Relaxed structures: bilayer SrBi2O4

The layers stand free in vacuum.

One layer alone (4 Bi, 8 O and 2 Sr atoms), relaxed in r2SCAN+rVV10:
14
Lattice="4.3251 0 0 0 5.9558 0 0 0 32.4" pbc="T T F"
Bi 2.163 5.659 17.63
O 0 5.054 17.994
O 2.163 3.582 18.093
Bi 0 2.885 18.186
O 2.163 0.565 19.468
O 0 2.997 20.191
Sr 0 5.444 20.692
Sr 2.163 2.297 21.307
O 2.163 4.744 21.808
O 0 1.221 22.529
Bi 2.163 4.856 23.814
O 0 4.159 23.908
O 2.163 2.686 24.005
Bi 0 2.081 24.369
